Relaxed surfaces of TaPd5 (Cmmm)

Miller indices refer to the conventional cell with roughly a = 4.0 Å, b = 11.7 Å, c = 4.0 Å. A slab's termination, or an adsorbate's site, needn't be the most stable one. Unless it was free, the lattice is the bulk crystal's, which may come from another functional.

A (131) slab (20 Pd and 4 Ta atoms), relaxed in RPBE:
24
Lattice="5.6828 0 0 -1.431 7.2905 0 0 0 21.9259" pbc="T T F"
Pd -0.014 1.622 7.441
Pd 1.427 4.008 7.531
Pd 4.204 3.972 7.465
Pd 0.012 6.614 7.49
Pd 2.833 6.57 7.486
Ta 2.866 1.72 7.755
Ta 4.239 7.258 9.68
Pd 1.39 2.339 9.781
Pd 4.276 2.396 9.818
Pd -0.01 4.924 9.842
Pd 2.839 4.93 9.845
Pd 1.421 7.283 9.812
Pd 1.427 0.706 12.084
Pd 4.261 0.7 12.081
Pd 2.824 3.233 12.108
Pd 0.027 3.291 12.145
Pd 4.248 5.637 12.114
Ta 1.43 5.662 12.246
Ta 4.234 3.909 14.171
Pd -0.01 1.622 14.395
Pd -0.025 6.306 14.436
Pd 2.836 6.35 14.44
Pd 2.896 1.658 14.461
Pd 1.432 4.007 14.485

A (131) slab with O added as an adsorbate (1 O, 40 Pd and 8 Ta atoms), relaxed in RPBE with the first 24 atoms held:
49
Lattice="4.2518 7.2905 0 -7.1137 7.2905 0 0 0 21.9259" pbc="T T F"
Pd -0.014 1.622 6.191
Pd -1.479 3.972 6.215
Pd -5.671 6.614 6.24
Pd -2.849 6.57 6.236
Pd 0.012 6.614 6.24
Pd 2.833 6.57 6.236
Pd -1.445 8.913 6.191
Pd -2.91 11.262 6.215
Pd 1.427 4.008 6.281
Pd -0.004 11.298 6.281
Ta -4.248 9.011 6.505
Ta 1.435 9.011 6.505
Ta -1.444 7.258 8.43
Ta -2.875 14.549 8.43
Pd -5.723 9.629 8.531
Pd -0.04 9.629 8.531
Pd -1.407 2.396 8.568
Pd -2.844 4.93 8.595
Pd -0.01 4.924 8.592
Pd 2.839 4.93 8.595
Pd -4.262 7.283 8.562
Pd 1.421 7.283 8.562
Pd -2.838 9.687 8.568
Pd -1.441 12.214 8.592
Pd -1.436 5.662 10.84
Pd -5.688 8.002 10.819
Pd -2.857 8.009 10.824
Pd 0.003 8.018 10.815
Pd 2.835 8.003 10.806
Pd -2.851 3.258 10.866
Pd 0.004 3.313 10.926
Pd -4.29 10.525 10.851
Pd -1.405 10.584 10.888
Pd -2.867 12.936 10.859
Ta -4.223 5.638 10.969
Ta 1.409 5.64 10.961
Ta -2.88 11.202 12.912
Pd 0.01 1.587 13.099
Pd 0.008 6.355 13.138
Pd -1.448 8.919 13.139
Pd 1.447 8.91 13.132
Pd 1.476 4.013 13.203
Pd -5.714 6.322 13.163
Pd -2.866 6.387 13.154
Pd 2.853 6.369 13.162
Pd -4.215 8.946 13.204
Pd -0.024 11.301 13.193
Ta -1.438 3.963 13.397
O -1.348 3.916 15.136

A (131) slab (40 Pd and 8 Ta atoms), relaxed in RPBE with the first 24 atoms held:
48
Lattice="4.2518 7.2905 0 -7.1137 7.2905 0 0 0 21.9259" pbc="T T F"
Pd -0.014 1.622 6.191
Pd -1.479 3.972 6.215
Pd -5.671 6.614 6.24
Pd -2.849 6.57 6.236
Pd 0.012 6.614 6.24
Pd 2.833 6.57 6.236
Pd -1.445 8.913 6.191
Pd -2.91 11.262 6.215
Pd 1.427 4.008 6.281
Pd -0.004 11.298 6.281
Ta -4.248 9.011 6.505
Ta 1.435 9.011 6.505
Ta -1.444 7.258 8.43
Ta -2.875 14.549 8.43
Pd -5.723 9.629 8.531
Pd -0.04 9.629 8.531
Pd -1.407 2.396 8.568
Pd -2.844 4.93 8.595
Pd -0.01 4.924 8.592
Pd 2.839 4.93 8.595
Pd -4.262 7.283 8.562
Pd 1.421 7.283 8.562
Pd -2.838 9.687 8.568
Pd -1.441 12.214 8.592
Pd -5.685 7.999 10.836
Pd -2.852 7.995 10.832
Pd -0.003 7.999 10.836
Pd 2.83 7.995 10.833
Pd -2.858 3.236 10.858
Pd 0.026 3.296 10.894
Pd -1.435 5.641 10.865
Pd -4.289 10.527 10.858
Pd -1.405 10.587 10.895
Pd -2.866 12.932 10.865
Ta -4.251 5.664 10.996
Ta 1.43 5.664 10.997
Ta -1.448 3.912 12.921
Ta -2.88 11.204 12.922
Pd -0.007 1.625 13.143
Pd -1.438 8.916 13.143
Pd 1.43 4.011 13.233
Pd -5.71 6.307 13.188
Pd -0.027 6.308 13.188
Pd -2.849 6.355 13.192
Pd 2.834 6.354 13.193
Pd -4.215 8.956 13.216
Pd 1.468 8.955 13.217
Pd 0.001 11.302 13.233

A (131) slab with CO added as an adsorbate (1 C, 1 O, 40 Pd and 8 Ta atoms), relaxed in RPBE with the first 24 atoms held:
50
Lattice="4.2518 7.2905 0 -7.1137 7.2905 0 0 0 21.9259" pbc="T T F"
Pd -0.014 1.622 6.191
Pd -1.479 3.972 6.215
Pd -5.671 6.614 6.24
Pd -2.849 6.57 6.236
Pd 0.012 6.614 6.24
Pd 2.833 6.57 6.236
Pd -1.445 8.913 6.191
Pd -2.91 11.262 6.215
Pd 1.427 4.008 6.281
Pd -0.004 11.298 6.281
Ta -4.248 9.011 6.505
Ta 1.435 9.011 6.505
Ta -1.444 7.258 8.43
Ta -2.875 14.549 8.43
Pd -5.723 9.629 8.531
Pd -0.04 9.629 8.531
Pd -1.407 2.396 8.568
Pd -2.844 4.93 8.595
Pd -0.01 4.924 8.592
Pd 2.839 4.93 8.595
Pd -4.262 7.283 8.562
Pd 1.421 7.283 8.562
Pd -2.838 9.687 8.568
Pd -1.441 12.214 8.592
Pd -1.433 5.683 10.822
Pd -5.686 8.003 10.84
Pd -2.856 8.012 10.83
Pd 0.01 8.023 10.836
Pd 2.839 7.983 10.816
Pd -2.836 3.239 10.901
Pd 0.004 3.306 10.922
Pd -4.294 10.529 10.857
Pd -1.398 10.585 10.895
Pd -2.856 12.926 10.861
Ta -4.242 5.658 10.983
Ta 1.427 5.659 10.976
Ta -2.883 11.205 12.92
Ta -1.437 4.016 13.006
Pd -1.436 8.922 13.144
Pd 0.001 1.583 13.156
Pd 1.435 4.015 13.226
Pd -5.704 6.311 13.176
Pd -0.017 6.33 13.174
Pd 2.848 6.327 13.174
Pd -2.85 6.375 13.181
Pd 1.434 8.886 13.244
Pd -4.216 8.961 13.218
Pd 0.003 11.309 13.222
C -1.385 2.536 14.623
O -1.336 2.148 15.747

A (131) slab with CO added as an adsorbate (1 C, 1 O, 40 Pd and 8 Ta atoms), relaxed in RPBE with the first 24 atoms held:
50
Lattice="4.2518 7.2905 0 -7.1137 7.2905 0 0 0 21.9259" pbc="T T F"
Pd -0.014 1.622 6.191
Pd -1.479 3.972 6.215
Pd -5.671 6.614 6.24
Pd -2.849 6.57 6.236
Pd 0.012 6.614 6.24
Pd 2.833 6.57 6.236
Pd -1.445 8.913 6.191
Pd -2.91 11.262 6.215
Pd 1.427 4.008 6.281
Pd -0.004 11.298 6.281
Ta -4.248 9.011 6.505
Ta 1.435 9.011 6.505
Ta -1.444 7.258 8.43
Ta -2.875 14.549 8.43
Pd -5.723 9.629 8.531
Pd -0.04 9.629 8.531
Pd -1.407 2.396 8.568
Pd -2.844 4.93 8.595
Pd -0.01 4.924 8.592
Pd 2.839 4.93 8.595
Pd -4.262 7.283 8.562
Pd 1.421 7.283 8.562
Pd -2.838 9.687 8.568
Pd -1.441 12.214 8.592
Pd -5.696 7.984 10.84
Pd -2.852 7.976 10.833
Pd -0.01 7.992 10.816
Pd 2.835 7.976 10.808
Pd -2.851 3.222 10.883
Pd 0.015 3.283 10.884
Pd -1.417 5.63 10.894
Ta 1.422 5.636 10.939
Pd -4.291 10.505 10.85
Pd -1.401 10.582 10.893
Pd -2.889 12.911 10.892
Ta -4.253 5.652 10.996
Ta -1.441 3.921 12.939
Ta -2.873 11.172 12.922
Pd -0.04 1.65 13.141
Pd -1.461 8.915 13.136
Pd 1.438 4.001 13.178
Pd -5.709 6.282 13.19
Pd -2.849 6.346 13.2
Pd -0.011 6.336 13.229
Pd 2.829 6.38 13.229
Pd -4.231 8.938 13.209
Pd 0.029 11.286 13.231
Pd 1.408 8.879 13.255
C 1.462 7.275 14.607
O 1.447 7.253 15.79

A (131) slab with CO added as an adsorbate (1 C, 1 O, 40 Pd and 8 Ta atoms), relaxed in RPBE with the first 24 atoms held:
50
Lattice="4.2518 7.2905 0 -7.1137 7.2905 0 0 0 21.9259" pbc="T T F"
Pd -0.014 1.622 6.191
Pd -1.479 3.972 6.215
Pd -5.671 6.614 6.24
Pd -2.849 6.57 6.236
Pd 0.012 6.614 6.24
Pd 2.833 6.57 6.236
Pd -1.445 8.913 6.191
Pd -2.91 11.262 6.215
Pd 1.427 4.008 6.281
Pd -0.004 11.298 6.281
Ta -4.248 9.011 6.505
Ta 1.435 9.011 6.505
Ta -1.444 7.258 8.43
Ta -2.875 14.549 8.43
Pd -5.723 9.629 8.531
Pd -0.04 9.629 8.531
Pd -1.407 2.396 8.568
Pd -2.844 4.93 8.595
Pd -0.01 4.924 8.592
Pd 2.839 4.93 8.595
Pd -4.262 7.283 8.562
Pd 1.421 7.283 8.562
Pd -2.838 9.687 8.568
Pd -1.441 12.214 8.592
Pd -5.693 8.01 10.847
Pd -2.856 7.993 10.829
Pd 0.004 8 10.829
Pd 2.841 8.003 10.836
Pd -2.861 3.239 10.853
Pd 0.005 3.257 10.93
Pd -1.424 5.639 10.864
Pd -4.295 10.528 10.858
Pd -1.408 10.589 10.893
Pd -2.865 12.937 10.859
Ta -4.253 5.66 10.988
Ta 1.434 5.658 10.995
Ta -1.477 3.969 12.923
Ta -2.881 11.211 12.923
Pd -1.417 8.92 13.129
Pd 1.434 4.022 13.216
Pd -5.699 6.298 13.174
Pd -0.026 6.315 13.189
Pd -2.84 6.36 13.187
Pd 2.841 6.35 13.179
Pd -4.178 8.972 13.234
Pd 1.477 8.972 13.207
Pd 0.01 11.303 13.23
Pd 0.036 1.582 13.277
C 0.115 1.493 15.183
O 0.147 1.465 16.337
